Relaxed structures from a DFT study of interstitial Cu at the coherent twin boundary on (111) in InP (F-43m); a rotation twin

They can include metastable forms, forms that only their symmetry keeps from distorting, and reference structures, such as a clean host or a free molecule. Many lattices were held, and may come from another functional. Learned potentials proposed many of the starting structures, and made any amorphous part.

A periodic cell with the fault and a point defect at one site (1 Cu, 120 In and 120 P atoms, charge +1), relaxed in r2SCAN:
241
Lattice="12.6145 -7.283 0 0 14.566 0 0 0 34.3467" pbc="T T T"
P 4.227 7.292 2.55
P 6.326 -3.642 2.563
P 10.526 -3.643 2.574
P 0.01 0.005 2.575
P 4.218 -0.004 2.556
P 8.413 0.008 2.553
P 6.331 3.647 2.55
P 10.526 3.649 2.563
P 2.138 3.656 2.558
P 0.008 7.288 2.557
P 8.419 7.283 2.56
P 2.116 10.915 2.553
In 8.422 -4.863 3.421
In 6.32 -1.216 3.412
In 10.514 -1.205 3.39
In 0.039 2.445 3.375
In 4.239 2.426 3.391
In 8.426 2.432 3.414
In 2.123 6.091 3.391
In 6.318 6.07 3.415
In 10.516 6.074 3.422
In 0.009 9.715 3.412
In 4.222 9.714 3.413
In 2.117 13.341 3.39
P 6.309 -1.214 5.99
P 10.45 -1.184 5.974
P 0.017 2.433 6.007
P 4.253 2.431 5.971
P 8.418 2.437 5.992
P 2.135 6.102 5.971
P 6.304 6.061 5.993
P 10.508 6.075 6.001
P 0.006 9.704 5.99
P 4.223 9.705 5.992
P 8.417 9.695 6.001
P 2.102 13.276 5.974
In 12.588 -2.287 6.746
In 2.213 1.114 6.746
In 8.386 -2.453 6.866
In 6.338 1.205 6.866
In 10.513 1.236 6.866
In 12.586 4.839 6.866
In 4.206 4.85 6.864
In 8.405 4.857 6.866
In 2.116 8.52 6.866
In 6.311 8.482 6.865
In 10.514 8.493 6.879
In 4.229 12.12 6.866
Cu 0.761 2.865 8.184
P 8.388 -2.451 9.442
P 6.287 1.202 9.445
P 10.512 1.185 9.444
P 2.055 1.275 9.42
P 0.034 4.78 9.421
P 8.394 4.826 9.445
P 12.589 4.84 9.442
P 4.21 4.853 9.44
P 2.088 8.478 9.445
P 6.279 8.489 9.445
P 4.183 12.144 9.444
P 10.463 8.463 9.474
In 10.5 -1.256 10.273
In 6.292 -1.22 10.312
In 4.195 2.438 10.309
In 8.399 2.398 10.309
In 12.606 2.41 10.312
In 2.112 6.049 10.31
In 10.483 6.029 10.326
In 6.309 6.064 10.313
In 4.18 9.708 10.309
In 8.365 9.697 10.325
In 2.064 13.356 10.273
In 12.474 -4.94 10.556
P 2.098 -1.206 12.85
P 6.305 -1.223 12.879
P 10.522 -1.23 12.851
P 4.208 2.419 12.877
P 8.408 2.414 12.878
P 12.61 2.421 12.879
P 2.102 6.067 12.878
P 6.304 6.061 12.881
P 10.503 6.055 12.892
P 4.198 9.708 12.878
P 8.398 9.701 12.892
P 12.611 -4.863 13.045
In 4.203 -0.008 13.741
In 8.415 -0.015 13.73
In 12.612 -0.006 13.742
In 6.311 3.634 13.744
In 4.206 7.282 13.743
In 2.097 10.927 13.73
In 10.466 -3.626 13.787
In 10.507 3.625 13.75
In 2.144 3.66 13.774
In 12.61 7.227 13.787
In 8.402 7.273 13.756
In 6.296 10.919 13.751
P 10.502 -3.643 16.346
P 4.203 -0.008 16.309
P 8.412 -0.012 16.303
P 12.612 -0.007 16.31
P 2.107 3.638 16.336
P 6.306 3.634 16.313
P 10.509 3.63 16.319
P 4.204 7.276 16.313
P 8.406 7.274 16.322
P 2.099 10.922 16.303
P 6.302 10.918 16.319
P -0.001 14.548 16.346
In 8.396 -2.429 17.192
In 2.107 1.205 17.184
In 6.309 1.204 17.168
In 10.508 1.203 17.177
In 8.408 4.845 17.18
In 12.612 4.834 17.192
In 0 4.855 17.184
In 4.212 4.853 17.187
In 2.101 8.494 17.168
In 6.303 8.491 17.18
In 10.506 8.487 17.186
In 4.198 12.132 17.177
P 6.309 1.207 19.74
P 10.513 1.206 19.747
P 8.41 4.849 19.75
P 2.103 8.492 19.74
P 6.307 8.492 19.75
P 4.204 12.133 19.747
P 8.406 -2.431 19.758
P 2.105 1.208 19.752
P 0.001 4.852 19.752
P 4.209 4.851 19.755
P 10.513 8.491 19.754
P 0.001 12.128 19.758
In 6.303 -1.216 20.61
In 10.512 -1.219 20.61
In 0.002 2.423 20.608
In 4.209 2.421 20.606
In 8.41 2.42 20.605
In 2.105 6.067 20.606
In 6.311 6.066 20.611
In 10.512 6.062 20.61
In 0.001 9.7 20.61
In 4.203 9.705 20.605
In 8.409 9.705 20.61
In 2.104 13.346 20.61
P 8.413 -4.858 23.18
P 2.106 -1.217 23.18
P 6.309 -1.216 23.18
P 10.516 -1.217 23.18
P 0.004 2.425 23.179
P 4.21 2.424 23.177
P 8.413 2.424 23.177
P 2.107 6.067 23.177
P 6.312 6.067 23.181
P 10.516 6.066 23.18
P 0.004 9.705 23.18
P 4.208 9.708 23.177
In 6.31 -3.644 24.038
In 10.516 -3.644 24.039
In 0.004 -0.003 24.039
In 4.208 -0.002 24.041
In 8.413 -0.003 24.039
In 2.108 3.639 24.036
In 6.312 3.638 24.038
In 10.516 3.637 24.038
In 0.004 7.279 24.041
In 4.209 7.28 24.039
In 8.414 7.28 24.041
In 2.106 10.921 24.039
P 6.315 -3.643 26.618
P 10.52 -3.642 26.619
P 0.008 0 26.619
P 4.212 -0.001 26.621
P 8.417 -0.001 26.619
P 2.11 3.641 26.617
P 6.314 3.64 26.618
P 10.519 3.641 26.618
P 0.007 7.283 26.621
P 4.212 7.282 26.619
P 8.417 7.283 26.621
P 2.109 10.924 26.619
In 8.418 -4.855 27.47
In 2.11 -1.214 27.472
In 6.316 -1.216 27.471
In 10.519 -1.214 27.472
In 0.008 2.427 27.47
In 4.212 2.427 27.469
In 8.417 2.427 27.47
In 2.11 6.068 27.47
In 6.315 6.068 27.469
In 10.521 6.069 27.47
In 0.007 9.711 27.471
In 4.212 9.71 27.469
P 8.421 -4.854 30.046
P 2.113 -1.213 30.048
P 6.319 -1.215 30.047
P 10.522 -1.212 30.048
P 0.01 2.428 30.047
P 4.213 2.428 30.045
P 8.419 2.429 30.045
P 2.111 6.069 30.045
P 6.317 6.07 30.045
P 10.523 6.071 30.046
P 0.009 9.713 30.047
P 4.215 9.711 30.045
In 10.522 -6.068 30.898
In 4.216 -2.428 30.896
In 8.422 -2.428 30.9
In 2.112 1.214 30.898
In 6.316 1.214 30.893
In 10.522 1.217 30.896
In 0.009 4.855 30.898
In 4.215 4.856 30.894
In 8.421 4.857 30.894
In 2.112 8.497 30.893
In 6.318 8.498 30.894
In 0.01 12.141 30.9
P 10.523 -6.068 33.479
P 4.218 -2.43 33.476
P 8.424 -2.427 33.481
P 2.112 1.214 33.478
P 6.316 1.216 33.471
P 10.522 1.218 33.476
P 0.01 4.856 33.478
P 4.218 4.858 33.472
P 8.424 4.858 33.472
P 2.113 8.496 33.471
P 6.321 8.5 33.472
P 0.012 12.142 33.481
In 6.321 -3.641 34.329
In 10.525 -3.643 34.332
In 0.01 0.004 34.332
In 4.216 -0.002 34.321
In 8.418 0.004 34.32
In 2.116 3.644 34.318
In 6.322 3.644 34.318
In 10.524 3.645 34.329
In 0.009 7.286 34.322
In 4.219 7.287 34.317
In 8.42 7.283 34.326
In 2.115 10.922 34.32

A periodic cell with the fault and a point defect at one site (1 Cu, 120 In and 120 P atoms, charge +1), relaxed in r2SCAN:
241
Lattice="12.6145 -7.283 0 0 14.566 0 0 0 34.3467" pbc="T T T"
Cu 5.743 1.539 1.486
P 12.611 -7.27 2.558
P 10.5 -3.642 2.567
P 4.242 0.02 2.552
P 8.409 0 2.569
P 12.609 0.01 2.567
P 6.308 3.598 2.551
P 10.526 3.646 2.567
P 2.07 3.66 2.566
P 4.192 7.279 2.559
P 8.409 7.265 2.563
P 2.117 10.933 2.563
P 6.31 10.909 2.567
In 12.594 -4.85 3.442
In 10.519 -1.218 3.44
In 2.088 6.085 3.442
In 6.291 6.088 3.43
In 10.517 6.068 3.438
In 0.012 9.718 3.437
In 4.208 9.706 3.438
In 8.41 9.696 3.437
In 2.078 13.356 3.429
In 6.327 -1.246 3.454
In 8.448 2.426 3.453
In 4.115 2.479 3.526
P 2.119 -1.21 5.995
P 6.315 -1.222 6.014
P 10.516 -1.216 6.007
P 0.002 2.427 6.008
P 8.42 2.425 6.014
P 2.103 6.068 6.008
P 6.312 6.053 5.996
P 10.521 6.068 6.004
P 0.009 9.71 6.004
P 4.21 9.703 6.004
P 8.414 9.703 6.004
P 4.212 2.424 6.058
In 10.516 -6.072 6.877
In 8.42 -2.437 6.878
In 2.091 1.208 6.888
In 6.33 1.201 6.884
In 10.525 1.21 6.878
In 0.003 4.854 6.879
In 4.205 4.869 6.889
In 8.422 4.855 6.876
In 2.107 8.496 6.877
In 6.313 8.488 6.868
In 0.011 12.138 6.868
In 4.212 12.129 6.876
P 4.208 -2.431 9.449
P 8.414 4.854 9.449
P 6.311 8.492 9.444
P 0.007 12.139 9.443
P 10.516 -6.071 9.45
P 8.414 -2.431 9.451
P 2.103 1.21 9.459
P 6.313 1.211 9.455
P 10.518 1.212 9.451
P 0.004 4.854 9.453
P 4.209 4.856 9.459
P 2.106 8.495 9.451
In 6.311 -1.219 10.311
In 10.515 -1.216 10.312
In 0 2.427 10.315
In 4.208 2.426 10.311
In 8.416 2.427 10.311
In 2.104 6.069 10.315
In 6.313 6.069 10.314
In 10.518 6.067 10.308
In 0.005 9.712 10.309
In 4.21 9.707 10.308
In 8.412 9.706 10.309
In 2.106 13.347 10.314
P 8.412 -4.857 12.878
P 2.105 -1.216 12.882
P 6.31 -1.216 12.88
P 10.515 -1.215 12.881
P 0.002 2.426 12.883
P 4.208 2.427 12.88
P 8.413 2.427 12.88
P 2.105 6.069 12.883
P 6.311 6.068 12.882
P 10.516 6.067 12.878
P 0.003 9.71 12.878
P 4.209 9.709 12.878
In 6.31 -3.643 13.739
In 10.513 -3.643 13.739
In 0.002 -0.002 13.739
In 4.208 -0.001 13.738
In 8.412 -0.001 13.738
In 2.105 3.64 13.739
In 6.31 3.64 13.739
In 10.515 3.641 13.738
In 0.002 7.283 13.739
In 4.208 7.282 13.739
In 8.414 7.282 13.738
In 2.106 10.922 13.738
P 6.308 -3.642 16.311
P 10.512 -3.642 16.311
P 0.001 0 16.311
P 4.206 0 16.311
P 8.41 0 16.31
P 2.104 3.641 16.311
P 6.308 3.641 16.311
P 10.514 3.641 16.31
P 0.001 7.283 16.311
P 4.206 7.283 16.311
P 8.412 7.283 16.311
P 2.104 10.924 16.311
In 10.513 -6.069 17.168
In 4.206 -2.428 17.167
In 8.41 -2.428 17.167
In 2.104 1.214 17.167
In 6.308 1.213 17.167
In 10.512 1.214 17.167
In 0 4.855 17.166
In 4.206 4.855 17.167
In 8.411 4.855 17.167
In 2.104 8.497 17.168
In 6.309 8.496 17.167
In 0.001 12.138 17.167
P 10.511 -6.069 19.743
P 4.205 -2.427 19.742
P 8.408 -2.427 19.742
P 12.613 -2.426 19.741
P 2.102 1.214 19.742
P 6.307 1.215 19.742
P 10.511 1.215 19.741
P 4.204 4.855 19.742
P 8.409 4.855 19.742
P 2.101 8.498 19.743
P 6.306 8.497 19.742
P 0 12.14 19.742
In 8.408 -4.855 20.596
In 2.103 -1.213 20.595
In 6.306 -1.213 20.596
In 10.51 -1.213 20.595
In -0.001 2.429 20.595
In 4.204 2.428 20.596
In 8.409 2.428 20.596
In 12.613 2.429 20.596
In 2.101 6.069 20.595
In 6.306 6.069 20.596
In 10.511 6.069 20.596
In 4.204 9.711 20.596
P 8.405 -4.853 23.172
P 12.612 -4.853 23.171
P 2.101 -1.212 23.172
P 6.305 -1.212 23.173
P 10.508 -1.212 23.171
P 4.203 2.429 23.173
P 8.406 2.429 23.173
P 12.61 2.43 23.172
P 2.099 6.07 23.171
P 6.305 6.069 23.172
P 10.509 6.069 23.172
P 4.203 9.713 23.172
In 12.612 -7.282 24.024
In 6.304 -3.638 24.031
In 10.509 -3.64 24.025
In 4.203 0.002 24.029
In 8.406 0.002 24.03
In 12.611 0.002 24.024
In 2.1 3.642 24.028
In 6.305 3.642 24.029
In 10.507 3.642 24.031
In 4.202 7.284 24.024
In 8.407 7.285 24.026
In 2.099 10.925 24.026
P 12.611 -7.28 26.609
P 6.302 -3.634 26.618
P 10.506 -3.638 26.609
P 4.201 0.002 26.616
P 8.406 0.002 26.617
P 12.609 0.003 26.609
P 2.099 3.643 26.614
P 6.304 3.643 26.617
P 10.503 3.642 26.618
P 4.201 7.284 26.609
P 8.406 7.287 26.611
P 2.097 10.926 26.611
In 8.405 -4.852 27.459
In 12.608 -4.852 27.455
In 6.304 -1.207 27.47
In 10.51 -1.213 27.461
In 4.201 2.429 27.461
In 8.402 2.427 27.47
In 12.609 2.43 27.459
In 2.096 6.073 27.455
In 6.304 6.073 27.458
In 10.509 6.073 27.455
In 4.2 9.711 27.456
In 2.097 13.353 27.457
P 8.402 -4.85 30.038
P 12.601 -4.849 30.034
P 10.51 -1.213 30.041
P 4.186 2.438 30.049
P 12.606 2.43 30.038
P 2.089 6.077 30.034
P 6.304 6.075 30.038
P 10.513 6.076 30.034
P 4.198 9.706 30.035
P 2.095 13.351 30.038
P 6.303 -1.207 30.059
P 8.401 2.427 30.059
In 10.502 -6.064 30.89
In 8.412 -2.426 30.894
In 12.611 -2.426 30.896
In 2.08 1.213 30.877
In 6.284 1.226 30.882
In 10.511 1.211 30.894
In 4.193 4.874 30.877
In 8.411 4.866 30.876
In 12.607 4.855 30.891
In 2.093 8.502 30.89
In 6.303 8.502 30.891
In 4.196 12.132 30.876
P 10.506 -6.061 33.47
P 8.415 -2.435 33.473
P 2.068 1.222 33.459
P 6.303 1.217 33.528
P 10.521 1.212 33.473
P 0.004 4.853 33.476
P 4.18 4.881 33.459
P 8.455 4.878 33.458
P 2.091 8.498 33.47
P 6.306 8.496 33.472
P 0 12.14 33.471
P 4.208 12.088 33.458
In 6.325 -3.65 34.343
In 10.519 -3.641 34.339
In 4.113 -0.071 34.258
In 8.443 -0.019 34.334
In 2.103 3.641 34.338
In 10.529 3.63 34.342
In 6.323 3.757 34.257
In 0.003 7.276 34.339
In 4.196 7.305 34.33
In 8.41 7.3 34.336
In 12.591 7.279 34.33
In 2.088 10.915 34.335

A periodic cell with the fault and a point defect at one site (1 Cu, 120 In and 120 P atoms, charge +1), relaxed in r2SCAN:
241
Lattice="12.6145 -7.283 0 0 14.566 0 0 0 34.3467" pbc="T T T"
In 4.207 -0.005 0.026
In 8.388 0.013 0.005
In 6.331 3.648 0.005
In 10.507 3.611 0.005
In -0.001 7.283 0.027
In 4.225 7.296 0.004
In 8.407 7.278 0.026
In 2.106 10.894 0.004
In 6.282 10.931 0.005
In 10.395 -3.578 0.066
In 2.217 3.705 0.066
In -0.001 14.428 0.066
P 10.5 -3.639 2.611
P 4.194 0.002 2.588
P 8.402 -0.001 2.574
P 2.114 3.644 2.61
P 6.313 3.642 2.574
P 10.513 3.63 2.574
P 0 7.266 2.588
P 4.212 7.282 2.574
P 8.42 7.285 2.588
P 2.101 10.912 2.574
P 6.3 10.925 2.574
P 0 14.549 2.611
In 6.304 -1.216 3.443
In 0 2.424 3.436
In 8.41 2.423 3.446
In 6.31 6.067 3.443
In 0 9.703 3.443
In 4.204 9.706 3.446
In 10.5 -1.204 3.459
In 4.223 2.427 3.459
In 10.506 6.047 3.459
In 2.115 6.079 3.459
In 8.391 9.71 3.459
In 2.108 13.33 3.459
P 6.306 -1.218 6.009
P 10.511 -1.216 6.021
P 0.001 2.423 6.003
P 4.21 2.423 6.021
P 8.411 2.423 6.012
P 2.106 6.067 6.021
P 6.311 6.065 6.009
P 10.512 6.061 6.021
P 0.001 9.703 6.01
P 4.206 9.706 6.012
P 8.407 9.706 6.021
P 2.105 13.344 6.021
In 8.407 -2.43 6.882
In 2.104 1.209 6.877
In 6.312 1.207 6.883
In 10.513 1.213 6.884
In 0.001 4.85 6.877
In 8.408 4.848 6.883
In 4.21 4.853 6.882
In 2.104 8.496 6.884
In 6.305 8.49 6.883
In 10.514 8.492 6.877
In 0.001 12.129 6.882
In 4.209 12.131 6.883
P 8.411 -2.433 9.455
P 2.104 1.208 9.451
P 6.311 1.207 9.456
P 10.515 1.209 9.457
P 0.003 4.849 9.451
P 4.208 4.85 9.455
P 8.411 4.849 9.456
P 2.104 8.492 9.457
P 6.309 8.49 9.457
P 10.515 8.491 9.451
P 0.003 12.132 9.455
P 4.209 12.132 9.456
In 6.31 -1.22 10.315
In 10.515 -1.22 10.311
In 0.002 2.422 10.312
In 4.207 2.421 10.311
In 8.412 2.421 10.315
In 2.105 6.063 10.311
In 6.309 6.063 10.315
In 10.514 6.063 10.311
In 0.002 9.705 10.315
In 4.207 9.704 10.315
In 8.413 9.704 10.311
In 2.105 13.346 10.311
P 6.311 -1.22 12.884
P 10.516 -1.22 12.881
P 0.004 2.421 12.881
P 4.208 2.421 12.881
P 8.413 2.421 12.884
P 2.106 6.063 12.881
P 6.311 6.063 12.884
P 10.516 6.063 12.881
P 0.004 9.704 12.884
P 4.209 9.705 12.884
P 8.414 9.704 12.881
P 2.106 13.346 12.881
In 10.516 -3.648 13.738
In 4.208 -0.006 13.738
In 8.414 -0.007 13.739
In 2.106 3.635 13.738
In 6.31 3.635 13.74
In 10.516 3.636 13.739
In 0.004 7.276 13.739
In 4.208 7.276 13.739
In 8.414 7.277 13.738
In 2.106 10.919 13.739
In 6.312 10.918 13.739
In 0.004 14.56 13.738
P 10.517 -3.648 16.311
P 4.209 -0.006 16.311
P 8.414 -0.006 16.312
P 2.107 3.635 16.311
P 6.311 3.635 16.312
P 10.516 3.635 16.311
P 0.004 7.276 16.312
P 4.209 7.276 16.312
P 8.414 7.277 16.311
P 2.107 10.919 16.312
P 6.312 10.918 16.312
P 0.004 14.56 16.311
In 8.414 -2.434 17.166
In 2.107 1.208 17.166
In 6.311 1.207 17.166
In 10.516 1.208 17.166
In 0.004 4.848 17.166
In 4.209 4.849 17.166
In 8.414 4.849 17.166
In 2.107 8.491 17.166
In 6.311 8.49 17.166
In 10.516 8.49 17.166
In 0.004 12.132 17.166
In 4.209 12.132 17.166
P 8.414 -2.434 19.741
P 2.106 1.207 19.741
P 6.311 1.207 19.741
P 10.516 1.208 19.741
P 0.004 4.849 19.741
P 4.209 4.849 19.741
P 8.413 4.849 19.741
P 2.106 8.491 19.741
P 6.311 8.49 19.741
P 10.516 8.49 19.742
P 0.004 12.132 19.741
P 4.209 12.132 19.741
In 6.311 -1.22 20.593
In 10.515 -1.22 20.593
In 0.004 2.422 20.593
In 4.209 2.421 20.593
In 8.414 2.421 20.593
In 2.107 6.063 20.593
In 6.311 6.063 20.593
In 10.515 6.062 20.593
In 0.004 9.705 20.593
In 4.208 9.704 20.593
In 8.413 9.704 20.593
In 2.107 13.345 20.593
P 6.311 -1.22 23.17
P 10.514 -1.219 23.17
P 0.003 2.422 23.17
P 4.209 2.422 23.17
P 8.412 2.422 23.17
P 2.106 6.064 23.17
P 6.31 6.063 23.17
P 10.515 6.062 23.17
P 0.003 9.705 23.17
P 4.208 9.705 23.17
P 8.411 9.705 23.17
P 2.105 13.345 23.17
In 10.514 -3.647 24.022
In 4.207 -0.006 24.022
In 8.412 -0.005 24.025
In 2.105 3.636 24.022
In 6.311 3.636 24.025
In 10.514 3.634 24.025
In 0.003 7.277 24.022
In 4.208 7.278 24.025
In 8.412 7.277 24.022
In 2.105 10.917 24.025
In 6.309 10.919 24.025
In 0.003 14.559 24.022
P 10.512 -3.646 26.609
P 4.206 -0.005 26.608
P 8.409 -0.004 26.612
P 2.105 3.637 26.609
P 6.311 3.637 26.612
P 10.513 3.634 26.612
P 0.001 7.278 26.608
P 4.208 7.279 26.612
P 8.411 7.278 26.608
P 2.104 10.917 26.612
P 6.306 10.92 26.612
P 0.001 14.559 26.609
In 0.001 2.423 27.446
In 6.307 -1.218 27.457
In 10.513 -1.217 27.452
In 4.208 2.422 27.452
In 8.411 2.423 27.464
In 2.104 6.066 27.452
In 6.31 6.065 27.458
In 10.512 6.063 27.452
In 0.001 9.704 27.457
In 4.206 9.706 27.464
In 8.409 9.705 27.452
In 2.105 13.346 27.452
P 6.303 -1.216 30.039
P 10.508 -1.213 30.034
P 0 2.423 30.036
P 4.211 2.424 30.035
P 8.409 2.423 30.047
P 2.106 6.07 30.034
P 6.311 6.067 30.039
P 10.51 6.059 30.035
P 0 9.701 30.039
P 4.205 9.706 30.047
P 8.403 9.707 30.034
P 2.104 13.342 30.035
In 8.408 -2.431 30.874
In 2.114 1.203 30.865
In 6.308 1.208 30.896
In 10.512 1.212 30.896
In 0 4.865 30.865
In 4.207 4.852 30.874
In 8.408 4.85 30.896
In 2.102 8.494 30.896
In 6.306 8.491 30.896
In 10.5 8.486 30.865
In 0 12.131 30.874
In 4.206 12.133 30.896
Cu 0 2.425 33.384
P 10.551 -6.049 33.467
P 8.359 -2.402 33.455
P 2.061 1.234 33.467
P 6.285 1.225 33.477
P 10.509 1.184 33.477
P -0.001 4.806 33.467
P 4.254 4.88 33.455
P 8.432 4.862 33.477
P 2.104 8.467 33.477
P 6.328 8.508 33.477
P -0.001 12.077 33.455
P 4.181 12.145 33.477

A periodic cell with the fault and a point defect at one site (1 Cu, 120 In and 120 P atoms, charge +1), relaxed in r2SCAN:
241
Lattice="12.6145 -7.283 0 0 14.566 0 0 0 34.3467" pbc="T T T"
P 8.41 -0.002 2.548
P 4.205 7.281 2.548
P 10.511 -3.641 2.552
P 4.208 -0.002 2.552
P 2.104 3.642 2.551
P 6.307 3.639 2.553
P 10.511 3.637 2.552
P 0 7.282 2.553
P 8.407 7.281 2.552
P 2.104 10.92 2.552
P 6.308 10.922 2.554
P 0 14.564 2.55
In 6.311 -1.216 3.4
In 10.511 -1.213 3.4
In 0 2.428 3.391
In 4.204 2.425 3.4
In 8.409 2.423 3.4
In 2.105 6.07 3.4
In 6.304 6.067 3.4
In 10.511 6.066 3.392
In 0 9.71 3.4
In 4.207 9.706 3.4
In 8.411 9.708 3.4
In 2.105 13.349 3.392
P 6.314 -1.217 5.981
P 10.509 -1.21 5.981
P 0 2.428 5.974
P 4.209 2.428 5.984
P 8.406 2.42 5.981
P 2.106 6.073 5.981
P 6.301 6.066 5.981
P 10.51 6.066 5.974
P 0 9.705 5.984
P 4.209 9.703 5.981
P 8.406 9.71 5.984
P 2.105 13.349 5.974
In 8.415 -2.43 6.842
In 2.105 1.214 6.814
In 6.305 1.207 6.842
In 10.51 1.216 6.842
In 0 4.858 6.814
In 4.2 4.853 6.842
In 8.406 4.851 6.814
In 2.105 8.499 6.842
In 6.31 8.49 6.843
In 10.51 8.496 6.814
In 0 12.133 6.814
In 4.209 12.134 6.814
P 8.436 -2.442 9.431
P 2.053 1.184 9.421
P 6.283 1.195 9.43
P 10.51 1.241 9.43
P 4.178 4.841 9.43
P 8.352 4.82 9.404
P 0 4.92 9.404
P 2.104 8.524 9.43
P 6.33 8.478 9.431
P 10.56 8.467 9.421
P 4.262 12.103 9.404
P 0 12.194 9.422
Cu -0.001 0 9.461
In 6.335 -1.227 10.303
In 10.507 -1.186 10.303
In 4.202 2.424 10.323
In 8.386 2.407 10.303
In 2.107 6.098 10.303
In 6.278 6.056 10.303
In -0.001 9.712 10.323
In 4.228 9.69 10.303
In 8.411 9.707 10.323
In -0.001 2.578 10.368
In 10.38 5.992 10.368
In 2.233 13.275 10.368
P 8.422 -4.863 12.884
P 2.117 -1.222 12.911
P 6.314 -1.219 12.872
P 10.513 -1.205 12.872
P 0 2.444 12.911
P 4.192 2.42 12.884
P 8.402 2.424 12.872
P 2.101 6.078 12.872
P 6.3 6.064 12.872
P 10.498 6.061 12.911
P 0 9.725 12.884
P 4.213 9.707 12.872
In 6.311 -3.644 13.741
In 0 0 13.731
In 8.409 0 13.745
In 6.303 3.639 13.74
In 0 7.288 13.741
In 4.205 7.283 13.745
In 10.505 -3.622 13.759
In 4.225 -0.004 13.759
In 10.499 3.626 13.759
In 2.109 3.661 13.759
In 8.389 7.279 13.759
In 2.115 10.909 13.759
P 6.311 -3.642 16.309
P 10.511 -3.636 16.321
P 0 0.002 16.3
P 4.209 0.001 16.321
P 8.41 0.002 16.312
P 2.104 3.647 16.321
P 6.304 3.641 16.309
P 10.51 3.64 16.321
P 0 7.288 16.309
P 4.205 7.285 16.312
P 8.406 7.284 16.321
P 2.105 10.923 16.321
In 10.513 -6.068 17.172
In 4.21 -2.429 17.178
In 8.407 -2.423 17.18
In 2.102 1.215 17.172
In 6.311 1.217 17.18
In 10.511 1.212 17.18
In 0 4.862 17.177
In 4.208 4.859 17.18
In 8.405 4.854 17.178
In 2.103 8.495 17.18
In 6.304 8.5 17.18
In 0 12.141 17.172
P 10.514 -6.067 19.74
P 4.207 -2.426 19.745
P 8.409 -2.425 19.747
P 2.102 1.216 19.74
P 6.308 1.217 19.747
P 10.513 1.215 19.747
P 0 4.86 19.745
P 4.206 4.858 19.747
P 8.409 4.857 19.745
P 2.103 8.498 19.747
P 6.307 8.5 19.747
P 0 12.142 19.741
In 8.411 -4.853 20.603
In 2.103 -1.211 20.602
In 6.307 -1.21 20.606
In 10.512 -1.212 20.606
In 0 2.431 20.602
In 4.204 2.43 20.603
In 8.411 2.43 20.606
In 2.103 6.071 20.606
In 6.308 6.072 20.606
In 10.512 6.071 20.602
In 0 9.715 20.603
In 4.205 9.713 20.606
P 8.411 -4.853 23.172
P 2.103 -1.211 23.171
P 6.308 -1.211 23.175
P 10.512 -1.212 23.175
P 0 2.43 23.171
P 4.204 2.43 23.172
P 8.41 2.43 23.175
P 2.103 6.071 23.175
P 6.308 6.072 23.175
P 10.513 6.071 23.171
P 0 9.714 23.172
P 4.205 9.713 23.175
In 6.308 -3.639 24.034
In 10.513 -3.64 24.034
In 0 0.002 24.033
In 4.204 0.002 24.034
In 8.41 0.002 24.036
In 2.102 3.643 24.034
In 6.307 3.643 24.034
In 10.513 3.644 24.034
In 0 7.286 24.034
In 4.205 7.285 24.036
In 8.411 7.285 24.034
In 2.103 10.927 24.034
P 6.308 -3.64 26.613
P 10.513 -3.641 26.613
P 0.001 0.001 26.612
P 4.205 0.001 26.613
P 8.41 0.001 26.614
P 2.103 3.642 26.613
P 6.307 3.643 26.612
P 10.513 3.643 26.613
P 0.001 7.285 26.613
P 4.205 7.284 26.614
P 8.411 7.284 26.613
P 2.103 10.926 26.613
In 8.411 -4.854 27.465
In 2.103 -1.212 27.466
In 6.308 -1.213 27.465
In 10.513 -1.213 27.465
In 0.001 2.428 27.466
In 4.205 2.429 27.465
In 8.41 2.429 27.465
In 2.103 6.07 27.465
In 6.308 6.07 27.465
In 10.513 6.07 27.466
In 0.001 9.712 27.465
In 4.206 9.712 27.465
P 8.41 -4.855 30.039
P 2.103 -1.214 30.04
P 6.307 -1.214 30.039
P 10.513 -1.214 30.039
P 0 2.427 30.04
P 4.205 2.428 30.039
P 8.41 2.428 30.039
P 2.102 6.069 30.039
P 6.308 6.069 30.039
P 10.513 6.069 30.04
P 0 9.71 30.039
P 4.205 9.711 30.039
In 10.512 -6.069 30.891
In 4.205 -2.428 30.892
In 8.41 -2.428 30.89
In 2.103 1.214 30.891
In 6.308 1.214 30.89
In 10.513 1.214 30.89
In 0.001 4.855 30.891
In 4.205 4.855 30.89
In 8.41 4.855 30.892
In 2.103 8.497 30.89
In 6.308 8.497 30.89
In 0.001 12.138 30.891
P 10.512 -6.07 33.469
P 4.205 -2.429 33.469
P 8.409 -2.429 33.467
P 2.103 1.213 33.469
P 6.307 1.213 33.467
P 10.513 1.212 33.467
P 0 4.854 33.469
P 4.206 4.854 33.467
P 8.41 4.854 33.469
P 2.102 8.495 33.467
P 6.307 8.496 33.468
P 0 12.137 33.469
In 6.308 -3.643 34.32
In 10.512 -3.642 34.318
In 0 -0.001 34.317
In 4.206 -0.001 34.318
In 8.41 -0.001 34.315
In 2.104 3.641 34.318
In 6.307 3.64 34.319
In 10.512 3.639 34.318
In 0 7.282 34.319
In 4.205 7.282 34.315
In 8.409 7.282 34.318
In 2.103 10.922 34.318
